Relaxed point defects in TiNb2B6 (P6/mmm)

Each is one defect in a periodic cell, named by the atoms that it adds and removes. Nearby atoms may have rearranged, and its site needn't be the most stable one. Unless it was free, the lattice is the bulk crystal's, which may come from another functional.

One interstitial H atom (B42HNb14Ti7), relaxed in r2SCAN with the lattice free:
64
Lattice="6.1613 5.3359 0 1.5403 -8.0038 0 0 0 -9.8821" pbc="T T T"
B 1.536 -6.224 -8.305
B 1.54 -4.445 -8.31
B 4.622 -4.447 -8.309
B 3.082 -3.556 -8.306
B 6.159 -3.561 -8.306
B 3.084 -1.782 -8.309
B 6.16 -1.782 -8.309
B 1.541 -0.898 -8.305
B 4.625 -0.894 -8.306
B 1.542 0.887 -8.271
B 4.626 0.886 -8.31
B 3.088 1.779 -8.305
B 6.162 1.776 -8.311
B 6.16 3.552 -8.31
Nb 3.083 -5.337 -6.607
Nb 1.542 -2.668 -6.608
Nb 4.622 -2.67 -6.607
Nb 3.082 -0.004 -6.607
Nb 6.164 -0.004 -6.608
Nb 4.62 2.665 -6.608
Nb 6.161 5.334 -6.607
B 1.542 -6.228 -4.95
B 1.542 -4.449 -4.951
B 1.541 -0.891 -4.95
B 4.622 0.887 -4.951
B 3.081 1.776 -4.95
B 6.162 1.776 -4.95
B 6.162 3.555 -4.951
B 4.622 -4.45 -4.95
B 3.081 -3.56 -4.949
B 6.163 -3.56 -4.949
B 3.082 -1.78 -4.95
B 6.163 -1.781 -4.95
B 4.622 -0.891 -4.949
B 1.542 0.887 -4.948
Nb 3.082 -5.337 -3.289
Nb 1.541 -2.668 -3.293
Nb 4.622 -2.67 -3.293
Nb 3.083 -0.004 -3.289
Nb 6.165 -0.003 -3.293
Nb 4.621 2.664 -3.293
Nb 6.161 5.333 -3.289
B 1.52 -6.214 -1.615
B 1.539 -4.443 -1.59
B 4.625 -4.444 -1.59
B 3.083 -3.557 -1.592
B 6.16 -3.56 -1.592
B 3.085 -1.786 -1.59
B 6.157 -1.781 -1.59
B 1.541 -0.917 -1.615
B 4.624 -0.894 -1.592
B 1.542 0.887 -1.611
B 4.629 0.886 -1.59
B 3.104 1.788 -1.615
B 6.162 1.776 -1.589
B 6.158 3.55 -1.59
H 1.542 0.887 -0.205
Ti 3.082 -5.305 -0.007
Ti 1.54 -2.669 -0.009
Ti 4.622 -2.67 -0.008
Ti 7.674 -2.687 -0.007
Ti 3.11 -0.019 -0.007
Ti 6.165 -0.002 -0.009
Ti 4.621 2.663 -0.009
